Relaxed structures from a DFT study of interstitial O in amorphous InGaZnO4 of low density (5.24 g/cm³)

They can include metastable forms and reference structures, such as a clean host or a free molecule. Learned potentials proposed many of the starting structures, and made any amorphous part.

A periodic cell (Ga24In24O97Zn24, charge -1, net moment 1 μB), relaxed in HSE06:
169
Lattice="13.1922 0 0 0 13.1922 0 0 0 13.1922" pbc="T T T"
In 4.411 11.309 0.022
O 6.313 0.964 0.143
O 11.512 2.655 0.285
O 9.916 6.679 0.301
In 11.534 0.443 0.355
O 6.05 8.307 0.369
O 12.222 11.663 0.512
O 2.595 12.315 0.497
Ga 8.074 0.806 0.621
Zn 12.941 3.915 0.811
O 0.548 0.769 0.893
O 7.21 5.396 0.908
Ga 9.97 3.34 1.07
O 12.885 5.913 1.246
O 8.584 2.307 1.522
O 1.361 9.697 1.52
Zn 7.148 11.224 1.542
In 4.697 0.867 1.647
In 0.913 11.77 1.621
O 3.362 4.53 1.708
Zn 4.478 6.174 1.672
O 5.214 12.05 1.777
O 8.24 12.747 1.948
O 2.753 7.249 1.973
In 10.902 6.508 2.123
Zn 1.272 1.993 2.224
Zn 5.889 8.622 2.319
O 10.377 4.487 2.439
In 1.557 5.604 2.373
O 10.958 0.453 2.471
Ga 7.506 5.937 2.598
O 0.613 3.738 2.72
O 4.22 9.561 2.662
O 3.035 1.537 2.818
Ga 2.523 8.903 2.763
O 7.267 9.839 2.849
O 5.627 2.134 3.001
O 5.812 6.706 2.961
Zn 7.495 2.537 3.053
Zn 4.014 3.286 3.081
O 8.964 6.974 3.073
O 13.09 11.786 3.391
Ga 9.347 13.181 3.394
O 7.414 4.391 3.605
O 11.919 7.51 3.645
Ga 12.282 0.179 3.748
In 4.598 11.284 3.754
O 2.628 11.893 3.765
Zn 8.405 8.722 3.944
O 0.486 1.382 4.046
O 8.697 1.485 4.308
Zn 10.103 4.609 4.347
O 1.37 6.186 4.354
O 1.762 9.168 4.432
O 5.871 12.804 4.431
O 4.1 4.399 4.605
O 9.144 11.743 4.565
Zn 5.098 6.022 4.72
Zn 11.547 9.007 4.683
In 2.312 0.457 4.753
In 0.153 3.34 4.849
Zn 5.464 1.392 4.946
O 11.95 4.871 4.864
Ga 12.82 6.443 4.861
Zn 0.932 10.919 4.864
O 11.248 0.211 5.21
Ga 7.332 4.19 5.411
O 4.268 7.621 5.381
O 7.235 8.082 5.389
O 9.772 9.062 5.367
In 7.236 11.594 5.449
O 5.506 10.412 5.484
O 3.669 1.677 5.659
In 2.265 7.587 5.66
Zn 10.758 11.55 5.738
O 9.007 4.851 5.822
O 12.323 10.282 5.813
O 6.779 2.547 5.94
Ga 5.63 8.673 5.983
Ga 8.278 1.475 6.119
Ga 3.438 3.487 6.054
O 1.66 3.868 6.168
O 6.373 5.553 6.172
Zn 8.128 6.587 6.196
O 1.229 12.424 6.161
O 0.084 7.376 6.414
O 12.534 2.65 6.686
O 7.662 13.121 6.83
In 11.41 1.075 7.096
Ga 9.266 9.075 7.126
O 9.519 2.174 7.334
O 7.928 10.4 7.361
O 4.378 3.851 7.543
Zn 12.367 9.331 7.579
O 10.598 12.4 7.565
Zn 0.627 3.474 7.827
O 2.517 7.157 7.755
O 8.838 7.397 7.776
Zn 6.016 4.807 7.922
O 5.531 8.626 7.869
Ga 1.028 12.239 7.941
Ga 0.766 6.722 8.052
Zn 8.668 12.229 8.145
O 10.557 9.688 8.286
O 12.897 0.239 8.697
Ga 9.208 3.374 8.728
Ga 6.758 9.735 8.679
O 0.19 10.73 8.658
O 7.754 4.519 8.753
O 0.177 5.204 8.822
O 2.626 12.552 8.773
In 4.12 7.68 9.103
O 12.992 7.943 9.062
O 1.81 2.837 9.203
O 4.994 5.731 9.373
O 5.897 11.147 9.444
In 11.426 11.731 9.373
In 3.721 3.824 9.458
O 10.3 4.782 9.462
In 8.764 6.311 9.523
Zn 2.664 1.089 9.632
O 2.956 9.426 9.607
Zn 11.834 6.266 9.831
In 3.858 11.275 9.772
O 4.378 1.885 9.892
O 9.279 12.235 9.938
O 7.834 9.024 9.958
O 9.61 2.26 10.197
In 0.93 9.285 10.17
Zn 9.784 9.382 10.15
Ga 12.975 1.035 10.418
O 12.516 2.777 10.417
O 10.342 7.39 10.552
In 0.839 4.168 10.795
O 11.456 10.276 10.803
Ga 9.581 0.561 10.908
O 2.752 4.898 10.918
O 5.266 7.948 10.935
O 7.222 0.655 11.016
Zn 6.506 12.039 11.085
O 11.548 0.136 11.156
O 1.418 0.697 11.167
In 10.887 3.688 11.258
In 5.693 5.711 11.35
O 7.703 6.278 11.365
O 4.471 12.407 11.421
O 12.376 5.365 11.524
In 5.3 1.661 11.659
O 5.191 3.765 11.862
O 1.342 7.8 11.878
O 0.821 10.451 11.898
In 7.201 9.015 11.978
Ga 10.368 8.008 12.342
O 9.181 9.347 12.291
Ga 12.202 10.363 12.452
O 9.428 4.093 12.639
Ga 4.496 8.008 12.616
O 9.518 0.522 12.739
Zn 13.083 6.826 12.702
O 6.562 10.939 12.706
In 3.306 4.078 12.831
O 3.504 9.507 12.766
Ga 2.029 0.697 12.876
O 1.265 3.594 12.851
Ga 8.496 5.633 12.912
O 4.304 6.209 12.906
O 11.976 8.568 13.006
Ga 1.699 9.211 12.984
O 3.588 1.736 13.11

A periodic cell (Ga24In24O97Zn24, charge -2), relaxed in r2SCAN:
169
Lattice="13.1922 0 0 0 13.1922 0 0 0 13.1922" pbc="T T T"
In 4.432 11.303 0.037
In 11.513 0.411 0.237
O 6.284 1.014 0.245
O 11.499 2.658 0.233
O 9.885 6.703 0.308
O 6.082 8.311 0.389
Ga 8.06 0.782 0.601
O 12.161 11.614 0.595
O 2.64 12.335 0.555
Zn 12.913 3.91 0.795
O 0.553 0.752 0.86
O 7.193 5.38 0.916
Ga 9.955 3.315 1.05
O 12.868 5.91 1.236
O 8.597 2.265 1.542
O 1.356 9.694 1.545
Zn 7.156 11.198 1.519
In 0.899 11.777 1.62
In 4.696 0.862 1.662
O 3.384 4.521 1.713
Zn 4.494 6.164 1.681
O 5.248 12.027 1.806
O 2.763 7.254 1.949
O 8.279 12.701 1.911
In 10.91 6.517 2.118
Zn 1.243 1.982 2.194
In 1.563 5.591 2.333
Zn 5.903 8.618 2.335
O 10.961 0.47 2.432
O 10.363 4.481 2.407
Ga 7.509 5.922 2.606
O 0.599 3.73 2.693
O 4.228 9.544 2.67
O 3.007 1.536 2.827
Ga 2.525 8.895 2.777
O 7.276 9.845 2.871
Zn 7.473 2.507 3.04
O 5.82 6.703 2.969
O 5.606 2.132 3.064
Zn 3.994 3.272 3.092
O 8.97 6.953 3.102
O 13.088 11.792 3.416
Ga 9.361 13.173 3.365
O 7.419 4.365 3.603
O 11.939 7.554 3.623
Ga 12.262 0.191 3.734
In 4.609 11.279 3.766
O 2.626 11.878 3.786
Zn 8.427 8.724 3.941
O 0.471 1.393 4.032
O 8.682 1.464 4.291
Zn 10.061 4.6 4.303
O 1.368 6.166 4.32
O 1.749 9.165 4.442
O 5.89 12.804 4.457
O 4.075 4.407 4.598
O 9.189 11.728 4.55
In 2.301 0.471 4.748
Zn 5.092 6.008 4.707
Zn 11.59 9.025 4.705
In 0.135 3.358 4.835
O 11.916 4.889 4.803
Ga 12.816 6.448 4.827
Zn 0.945 10.929 4.876
Zn 5.462 1.383 4.98
O 11.242 0.245 5.217
O 4.261 7.613 5.347
O 9.793 9.048 5.343
Ga 7.326 4.156 5.415
O 7.246 8.078 5.376
In 7.269 11.559 5.439
O 5.508 10.396 5.498
O 3.666 1.683 5.686
In 2.255 7.559 5.658
O 9.011 4.818 5.817
O 12.339 10.304 5.844
Zn 10.785 11.583 5.761
O 6.781 2.52 5.975
Ga 5.628 8.648 5.974
Ga 8.299 1.451 6.114
Ga 3.424 3.499 6.058
O 6.376 5.55 6.144
Zn 8.146 6.566 6.144
O 1.646 3.891 6.168
O 1.202 12.452 6.163
O 0.092 7.352 6.388
O 12.512 2.706 6.69
O 7.733 13.078 6.831
In 11.428 1.095 7.131
Ga 9.272 9.053 7.101
O 9.524 2.2 7.313
O 7.922 10.374 7.351
O 4.38 3.896 7.529
Zn 12.335 9.423 7.634
O 10.668 12.395 7.611
O 8.89 7.354 7.711
Zn 0.631 3.474 7.836
O 2.511 7.132 7.757
Zn 6.013 4.852 7.912
O 5.526 8.57 7.857
Ga 1.026 12.282 7.954
Ga 0.742 6.743 8.051
Zn 8.732 12.174 8.151
O 10.517 9.694 8.284
O 12.946 0.325 8.71
Ga 9.196 3.417 8.694
O 7.739 4.568 8.742
Ga 6.758 9.68 8.668
O 0.177 10.797 8.699
O 2.657 12.56 8.749
O 0.167 5.217 8.836
O 12.96 7.976 9.034
In 4.084 7.689 9.129
O 1.831 2.852 9.193
O 5.001 5.754 9.376
In 3.745 3.843 9.466
O 10.289 4.8 9.467
In 8.743 6.375 9.522
O 5.875 11.032 9.5
In 11.447 11.88 9.547
Zn 2.74 1.098 9.602
O 2.896 9.412 9.622
Zn 11.809 6.234 9.824
In 3.829 11.249 9.806
O 4.418 1.917 9.891
O 7.866 8.895 9.895
O 9.324 12.252 9.958
O 9.581 2.271 10.144
Zn 9.819 9.394 10.128
In 0.843 9.328 10.206
O 12.534 2.778 10.411
Ga 13.083 1.056 10.464
O 10.364 7.396 10.548
O 7.144 0.641 10.82
Ga 8.986 0.66 10.83
In 0.845 4.192 10.804
O 11.547 10.217 10.791
O 2.772 4.916 10.941
O 5.272 7.973 10.957
Zn 6.491 12.068 11.068
O 1.553 0.744 11.157
O 11.831 0.019 11.281
In 10.869 3.633 11.257
In 5.702 5.72 11.362
O 7.705 6.332 11.391
O 4.454 12.406 11.432
O 12.354 5.359 11.537
In 5.44 1.648 11.627
O 5.242 3.766 11.857
O 1.309 7.803 11.877
In 7.196 9.003 11.93
O 0.837 10.48 11.97
O 9.192 9.383 12.223
Ga 10.362 8.018 12.333
Ga 12.2 10.363 12.491
O 9.464 0.58 12.631
O 9.384 4.076 12.625
Zn 13.056 6.822 12.692
Ga 4.511 8.009 12.655
O 6.574 10.934 12.697
In 3.337 4.02 12.833
O 3.503 9.498 12.782
Ga 2.083 0.7 12.885
O 1.262 3.614 12.868
Ga 8.486 5.632 12.92
O 4.311 6.207 12.923
O 11.962 8.557 13.043
Ga 1.698 9.19 13.011
O 3.613 1.768 13.119

A periodic cell (Ga24In24O97Zn24, charge -2), relaxed in HSE06:
169
Lattice="13.1922 0 0 0 13.1922 0 0 0 13.1922" pbc="T T T"
In 4.403 11.306 0.039
In 11.505 0.417 0.236
O 6.293 1.032 0.26
O 11.506 2.651 0.256
O 9.899 6.666 0.286
O 6.064 8.339 0.353
O 2.597 12.304 0.545
Ga 8.067 0.792 0.612
O 12.132 11.608 0.56
Zn 12.93 3.895 0.81
O 0.553 0.751 0.859
O 7.204 5.388 0.902
Ga 9.967 3.321 1.053
O 12.873 5.905 1.244
O 8.61 2.274 1.542
O 1.348 9.691 1.529
Zn 7.14 11.223 1.531
In 0.84 11.758 1.557
In 4.711 0.874 1.673
O 3.379 4.523 1.707
Zn 4.474 6.175 1.661
O 5.215 12.039 1.8
O 8.282 12.712 1.918
O 2.746 7.25 1.959
In 10.898 6.508 2.106
Zn 1.265 1.956 2.214
In 1.562 5.584 2.333
Zn 5.888 8.62 2.31
O 10.975 0.439 2.436
O 10.373 4.484 2.413
Ga 7.505 5.922 2.59
O 0.619 3.716 2.7
O 4.22 9.552 2.675
O 3.028 1.522 2.84
Ga 2.519 8.9 2.766
O 7.271 9.834 2.841
O 5.815 6.701 2.948
Zn 7.488 2.513 3.044
O 5.618 2.134 3.066
Zn 4.002 3.275 3.09
O 8.962 6.961 3.059
O 13.141 11.806 3.394
Ga 9.372 13.163 3.37
O 7.424 4.374 3.596
O 11.912 7.504 3.639
Ga 12.283 0.179 3.73
In 4.63 11.274 3.775
Zn 8.406 8.708 3.929
O 2.678 11.864 3.907
O 0.487 1.381 4.046
O 8.707 1.461 4.29
Zn 10.098 4.59 4.318
O 1.375 6.158 4.313
O 1.75 9.148 4.432
O 5.915 12.794 4.451
O 4.084 4.407 4.599
O 9.189 11.725 4.56
Zn 5.102 6.017 4.705
Zn 11.563 8.979 4.726
In 2.306 0.461 4.784
In 0.161 3.333 4.842
O 11.945 4.849 4.827
Ga 12.827 6.415 4.823
Zn 0.97 10.93 4.877
Zn 5.472 1.372 4.978
O 11.261 0.227 5.209
Ga 7.339 4.16 5.403
O 4.263 7.61 5.373
O 7.228 8.056 5.367
O 9.768 9.004 5.354
O 5.539 10.396 5.489
In 7.277 11.577 5.455
In 2.257 7.553 5.643
O 3.676 1.677 5.682
O 9.014 4.833 5.804
O 12.334 10.28 5.827
Zn 10.8 11.573 5.759
O 6.81 2.52 5.956
Ga 5.631 8.655 5.979
Ga 8.319 1.454 6.107
Ga 3.438 3.491 6.051
O 6.374 5.526 6.147
O 1.661 3.871 6.164
Zn 8.126 6.561 6.17
O 1.171 12.462 6.186
O 0.105 7.323 6.373
O 12.541 2.669 6.688
O 7.753 13.09 6.83
In 11.449 1.074 7.114
Ga 9.237 9.037 7.103
O 9.556 2.185 7.305
O 7.917 10.383 7.349
O 4.384 3.859 7.533
O 10.701 12.383 7.617
O 2.512 7.146 7.747
Zn 12.317 9.47 7.654
Zn 0.636 3.481 7.835
O 8.784 7.373 7.766
Zn 6.017 4.816 7.913
O 5.528 8.6 7.862
Ga 0.747 6.751 8.04
Ga 1.016 12.289 7.973
Zn 8.76 12.173 8.138
O 10.493 9.661 8.266
O 12.939 0.326 8.737
Ga 9.216 3.39 8.686
O 7.76 4.528 8.719
Ga 6.739 9.732 8.674
O 0.182 10.8 8.726
O 0.188 5.227 8.832
O 2.649 12.573 8.752
O 12.971 7.981 9.03
In 4.098 7.683 9.098
O 1.825 2.847 9.202
In 3.718 3.844 9.445
O 10.309 4.784 9.449
O 4.993 5.738 9.365
O 5.84 11.107 9.441
In 8.76 6.304 9.518
Zn 2.765 1.098 9.636
O 2.906 9.404 9.61
In 11.443 11.931 9.583
Zn 11.822 6.252 9.821
In 3.811 11.245 9.779
O 9.333 12.313 9.945
O 4.418 1.958 9.953
O 7.833 9.046 9.955
Zn 9.797 9.395 10.117
O 9.581 2.283 10.155
In 0.877 9.309 10.191
O 12.544 2.791 10.438
Ga 13.098 1.076 10.478
O 10.333 7.391 10.535
O 7.128 0.674 10.843
Ga 8.967 0.685 10.842
In 0.851 4.203 10.808
O 11.471 10.261 10.787
O 2.783 4.892 10.941
O 5.253 7.962 10.922
Zn 6.42 12.111 11.048
O 1.559 0.756 11.173
In 10.877 3.644 11.249
O 11.848 0.047 11.3
In 5.681 5.734 11.348
O 7.701 6.264 11.351
O 4.4 12.362 11.427
O 12.359 5.367 11.52
In 5.475 1.725 11.663
O 5.262 3.8 11.932
O 1.309 7.801 11.872
O 0.798 10.451 11.945
In 7.199 9.085 11.964
Ga 10.341 7.997 12.323
O 9.186 9.364 12.286
Ga 12.165 10.345 12.465
O 9.46 0.583 12.635
O 9.408 4.069 12.622
Ga 4.505 8.024 12.612
Zn 13.057 6.817 12.698
O 6.549 10.983 12.696
In 3.336 4.021 12.836
O 3.49 9.501 12.781
Ga 2.091 0.689 12.896
O 1.27 3.644 12.862
Ga 8.484 5.614 12.897
O 4.303 6.233 12.906
O 11.947 8.545 13.006
Ga 1.688 9.191 12.997
O 3.616 1.758 13.14
